Relaxed surfaces of ErPt2 (Fd-3m)

Miller indices refer to the conventional cell with roughly a = 7.6 Å. A slab's termination, or an adsorbate's site, needn't be the most stable one. Unless it was free, the lattice is the bulk crystal's, which may come from another functional.

A (110) slab (10 Er and 20 Pt atoms), relaxed in r2SCAN with the first 12 atoms held:
30
Lattice="5.373 0 0 0 7.5986 0 0 0 27.3694" pbc="T T F"
Pt 0 0 11.67
Pt 2.687 0 11.67
Er 1.343 2.849 11.67
Er 4.03 4.749 11.67
Pt 4.03 1.9 13.013
Pt 1.343 5.699 13.013
Er 1.343 0.95 14.356
Pt 0 3.799 14.356
Pt 2.687 3.799 14.356
Er 4.03 6.649 14.356
Pt 4.03 1.9 15.7
Pt 1.343 5.699 15.7
Pt 4.03 1.459 7.812
Pt 1.343 6.14 7.812
Er 1.343 1.076 8.869
Er 4.03 6.523 8.869
Pt 0 3.799 9.036
Pt 2.687 3.799 9.036
Pt 4.03 1.949 10.368
Pt 1.343 5.649 10.368
Er 1.343 2.88 16.893
Er 4.03 4.719 16.893
Pt 0 0 16.983
Pt 2.687 0 16.983
Pt 4.03 1.611 18.666
Pt 1.343 5.988 18.666
Pt 0 3.799 19.258
Pt 2.687 3.799 19.258
Er 1.343 1.082 19.524
Er 4.03 6.517 19.524

A (110) slab (10 Er and 20 Pt atoms), relaxed in r2SCAN with the first 8 atoms held:
30
Lattice="5.373 0 0 0 7.5986 0 0 0 28.7126" pbc="T T F"
Pt 4.03 1.9 13.013
Pt 1.343 5.699 13.013
Pt 0 0 14.356
Pt 2.687 0 14.356
Er 1.343 2.849 14.356
Er 4.03 4.749 14.356
Pt 4.03 1.9 15.7
Pt 1.343 5.699 15.7
Pt 4.03 2.288 7.821
Er 1.343 2.598 8.876
Er 4.03 4.722 9.008
Pt 0.015 7.465 9.328
Pt 2.672 7.465 9.328
Pt 1.343 5.247 9.885
Pt 4.03 1.879 10.38
Er 1.343 0.939 11.733
Pt 0.004 3.797 11.71
Pt 2.682 3.797 11.71
Er 4.03 6.612 11.739
Er 1.343 0.939 16.98
Pt 0.004 3.797 17.002
Pt 2.682 3.797 17.002
Er 4.03 6.612 16.974
Pt 4.03 1.879 18.333
Pt 1.343 5.247 18.828
Pt 0.015 7.465 19.385
Pt 2.672 7.465 19.385
Er 4.03 4.722 19.704
Er 1.343 2.598 19.836
Pt 4.03 2.288 20.892

A (100) slab (16 Er and 32 Pt atoms), relaxed in r2SCAN with the first 22 atoms held:
48
Lattice="7.5986 0 0 0 7.5986 0 0 0 30.4773" pbc="T T F"
Pt 0 0 12.389
Pt 5.699 1.9 12.389
Pt 3.799 3.799 12.389
Pt 1.9 5.699 12.389
Er 0.95 2.849 13.339
Er 4.749 6.649 13.339
Pt 1.9 0 14.289
Pt 3.799 1.9 14.289
Pt 5.699 3.799 14.289
Pt 0 5.699 14.289
Er 6.649 0.95 15.239
Er 2.849 4.749 15.239
Pt 3.799 0 16.188
Pt 1.9 1.9 16.188
Pt 0 3.799 16.188
Pt 5.699 5.699 16.188
Er 4.749 2.849 17.138
Er 0.95 6.649 17.138
Pt 5.699 0 18.088
Pt 0 1.9 18.088
Pt 1.9 3.799 18.088
Pt 3.799 5.699 18.088
Er 6.649 0.95 7.874
Pt 4.001 0.353 8.65
Pt 1.698 1.546 8.65
Pt 7.245 3.598 8.65
Pt 6.052 5.901 8.65
Er 4.441 3.158 9.282
Er 1.258 6.341 9.282
Pt 1.876 3.776 10.407
Pt 3.823 5.722 10.407
Pt 0.016 1.915 10.63
Pt 5.683 7.583 10.63
Er 2.849 0.95 11.356
Er 6.649 4.749 11.356
Er 2.849 0.95 19.121
Er 6.649 4.749 19.121
Pt 3.815 3.784 19.847
Pt 1.884 5.715 19.847
Pt 5.676 1.923 20.07
Pt 0.023 7.575 20.07
Er 0.642 2.541 21.196
Er 5.057 6.957 21.196
Pt 3.446 2.101 21.827
Pt 5.497 4.152 21.827
Pt 0.202 5.346 21.827
Pt 2.253 7.397 21.827
Er 2.849 4.749 22.603

A (111) slab (16 Er and 32 Pt atoms), relaxed in r2SCAN with the first 26 atoms held:
48
Lattice="5.373 0 0 0 9.3064 0 0 0 32.8283" pbc="T T F"
Er 1.343 3.878 12.027
Er 4.03 8.531 12.027
Pt 1.343 0.776 12.575
Pt 4.03 5.429 12.575
Er 4.03 2.327 13.124
Er 1.343 6.98 13.124
Pt 0 0 14.769
Pt 2.687 0 14.769
Pt 1.343 2.327 14.769
Pt 0 4.653 14.769
Pt 2.687 4.653 14.769
Pt 4.03 6.98 14.769
Er 4.03 2.327 16.414
Er 1.343 6.98 16.414
Pt 1.343 3.878 16.963
Pt 4.03 8.531 16.963
Er 1.343 0.776 17.511
Er 4.03 5.429 17.511
Pt 4.03 0.776 19.156
Pt 0 3.102 19.156
Pt 2.687 3.102 19.156
Pt 1.343 5.429 19.156
Pt 0 7.755 19.156
Pt 2.687 7.755 19.156
Er 1.343 0.776 20.801
Er 4.03 5.429 20.801
Er 1.343 0.476 7.977
Pt 1.343 7.011 8.15
Pt 4.03 0.939 8.205
Er 4.03 7.521 8.229
Er 1.343 4.176 8.877
Pt 4.03 3.913 10.305
Pt 0.001 1.667 10.449
Pt 2.685 1.667 10.449
Pt 0.019 6.214 10.459
Pt 2.668 6.214 10.459
Pt 1.343 8.539 10.477
Pt 4.03 2.295 21.328
Pt 1.343 7.078 21.379
Er 4.03 8.524 21.774
Er 1.343 3.814 22.417
Pt 2.69 1.369 23.42
Pt 5.37 1.369 23.42
Pt 4.03 3.878 23.386
Pt 2.737 6.211 23.453
Pt 5.322 6.211 23.453
Pt 1.343 8.459 23.738
Er 4.03 8.431 24.913

A (331) slab (12 Er and 24 Pt atoms), relaxed in r2SCAN with the first 14 atoms held:
36
Lattice="5.373 0 0 2.6865 11.7103 0 0 0 25.5216" pbc="T T F"
Er 4.03 6.471 10.909
Pt 4.03 11.402 11.126
Er 1.343 4.622 11.344
Pt 2.687 1.849 11.998
Pt 5.373 1.849 11.998
Pt 6.716 7.704 11.998
Er 6.716 10.786 12.652
Pt 4.03 4.006 12.87
Er 4.03 8.937 13.088
Pt 1.343 0.308 13.741
Pt 2.687 6.163 13.741
Pt 5.373 6.163 13.741
Er 1.343 3.39 14.395
Pt 6.716 8.32 14.613
Pt 4.302 2.283 7.956
Er 4.184 7.938 8.086
Pt 4.199 11.012 8.49
Pt 2.986 5.276 8.648
Pt 5.669 4.73 8.723
Er 1.562 2.141 9.072
Pt 6.585 7.099 9.314
Er 6.919 11.686 9.375
Pt 2.832 9.109 10.225
Pt 3.971 3.407 10.28
Pt 5.502 9.345 10.309
Er 4 1.574 14.74
Pt 5.252 10.374 15.439
Pt 2.547 10.587 15.465
Pt 4.037 5.155 15.835
Pt 1.431 0.873 16.43
Er 3.951 8.005 16.36
Er 6.663 5.881 16.558
Pt 5.207 2.937 16.833
Pt 2.565 3.197 16.833
Pt 6.655 8.645 17.226
Er 3.937 0.115 17.562

A (311) slab (20 Er and 40 Pt atoms), relaxed in r2SCAN with the first 18 atoms held:
60
Lattice="9.3064 0 0 3.1021 10.2886 0 0 0 26.7354" pbc="T T F"
Er 0.776 1.169 11.363
Er 2.327 6.313 11.363
Pt 5.429 2.572 12.222
Pt 6.98 7.716 12.222
Er 10.082 3.975 13.081
Er 11.633 9.119 13.081
Pt 3.102 1.871 13.368
Pt 7.755 1.871 13.368
Pt 3.878 4.443 13.368
Pt 4.653 7.015 13.368
Pt 9.306 7.015 13.368
Pt 5.429 9.587 13.368
Er 6.98 4.91 13.654
Er 8.531 10.055 13.654
Pt 0.776 1.169 14.513
Pt 2.327 6.313 14.513
Er 5.429 2.572 15.372
Er 6.98 7.716 15.372
Pt 5.457 5.453 8.094
Er 10.049 6.345 8.53
Er 8.539 1.677 8.551
Pt 7.769 4.627 8.736
Pt 9.078 10.246 8.837
Pt 2.428 1.947 8.938
Er 5.261 2.658 8.938
Pt 3.048 4.712 8.88
Pt 3.664 7.235 8.923
Pt 4.847 9.788 8.916
Er 6.844 7.737 9.079
Pt 11.616 9.353 9.83
Pt 10.084 3.843 9.971
Pt 9.317 8.131 10.706
Er 3.897 0.247 10.818
Pt 7.723 2.994 10.909
Er 5.45 5.336 10.858
Pt 3.105 3.295 11.11
Pt 4.529 8.408 11.121
Pt 8.426 5.626 11.192
Pt 6.822 0.46 11.302
Pt 10.239 8.425 15.433
Pt 8.636 3.26 15.544
Pt 3.227 0.478 15.614
Pt 4.65 5.591 15.625
Pt 9.339 5.891 15.826
Er 2.306 3.55 15.877
Er 3.859 8.638 15.917
Pt 7.744 0.755 16.029
Pt 6.978 5.043 16.765
Pt 8.548 9.821 16.905
Er 0.912 1.149 17.656
Pt 4.091 1.651 17.812
Er 2.494 6.228 17.797
Pt 5.327 6.939 17.797
Pt 6.011 9.386 17.819
Pt 4.707 4.173 17.855
Pt 11.086 8.928 17.898
Pt 9.293 4.259 18
Er 7.013 2.541 18.205
Er 8.523 7.209 18.184
Pt 2.298 3.433 18.642

A (210) slab (14 Er and 28 Pt atoms), relaxed in r2SCAN with the first 15 atoms held:
42
Lattice="7.5986 0 0 -3.7993 8.4955 0 0 0 26.749" pbc="T T F"
Er 2.849 6.372 11.463
Pt 5.699 0.85 11.888
Pt 0 5.097 11.888
Er 4.749 3.823 12.313
Pt 0 2.549 12.737
Pt -1.9 6.796 12.737
Er 2.849 1.274 13.162
Pt 0 0 13.587
Pt 1.9 4.248 13.587
Er 0.95 7.221 14.012
Pt 5.699 1.699 14.436
Pt 3.799 5.947 14.436
Er -0.95 4.673 14.861
Pt 3.799 3.398 15.286
Pt -1.9 7.646 15.286
Pt -1.446 5.334 7.782
Pt 0.106 0.767 8.01
Er -0.915 8.104 8.225
Pt 1.678 2.676 8.614
Pt 3.729 6.76 8.682
Er 1.07 5.409 8.864
Pt 1.704 8.313 9.183
Er -1.267 2.853 9.39
Pt 3.826 4.225 9.392
Pt 3.72 1.66 10.163
Pt -1.932 5.932 10.255
Er 0.882 0.533 10.67
Pt 1.972 3.408 11.118
Pt -0.034 7.661 11.093
Er 0.963 2.098 15.645
Pt 3.864 0.79 16.076
Pt 1.866 5.082 16.118
Er 2.868 8.055 16.436
Pt -0.003 6.748 17.021
Pt 5.1 2.741 17.532
Pt -0.198 4.062 17.514
Er 4.943 5.68 17.548
Pt 1.903 0.229 17.841
Pt -0.286 1.494 18.286
Er 2.543 3.261 18.294
Pt 2.404 6.258 18.467
Er 4.533 0.302 18.834

A (211) slab (14 Er and 28 Pt atoms), relaxed in r2SCAN with the first 18 atoms held:
42
Lattice="5.373 0 0 0 13.1612 0 0 0 25.3619" pbc="T T F"
Pt 1.343 0 10.742
Er 1.343 4.935 10.742
Pt 4.03 6.581 10.742
Er 1.343 8.226 10.742
Pt 0 10.968 11.518
Pt 2.687 10.968 11.518
Er 4.03 0.548 12.293
Pt 1.343 2.194 12.293
Er 4.03 3.839 12.293
Pt 4.03 8.774 12.293
Pt 0 6.581 13.069
Pt 2.687 6.581 13.069
Pt 1.343 4.387 13.844
Er 1.343 9.323 13.844
Pt 4.03 10.968 13.844
Er 1.343 12.613 13.844
Pt 0 2.194 14.62
Pt 2.687 2.194 14.62
Pt 4.03 1.672 7.706
Er 1.343 0.473 7.777
Er 1.343 3.918 7.783
Pt 1.343 8.791 8.061
Pt 0.051 6.494 8.49
Pt 2.636 6.494 8.49
Er 4.03 9.142 9.034
Pt 1.343 11.157 9.007
Pt 4.03 4.34 9.116
Er 4.03 12.538 9.334
Pt 0.003 2.227 9.978
Pt 2.684 2.227 9.978
Er 4.03 5.004 15.333
Pt 1.343 6.601 15.334
Pt 4.03 0.035 15.44
Er 4.03 8.396 15.844
Pt 0.055 11.01 16.097
Pt 2.631 11.01 16.097
Er 1.343 0.444 16.822
Pt 1.343 8.766 16.794
Pt 4.03 2.571 16.927
Er 1.343 3.892 16.881
Pt 2.731 6.352 17.533
Pt 5.329 6.352 17.533
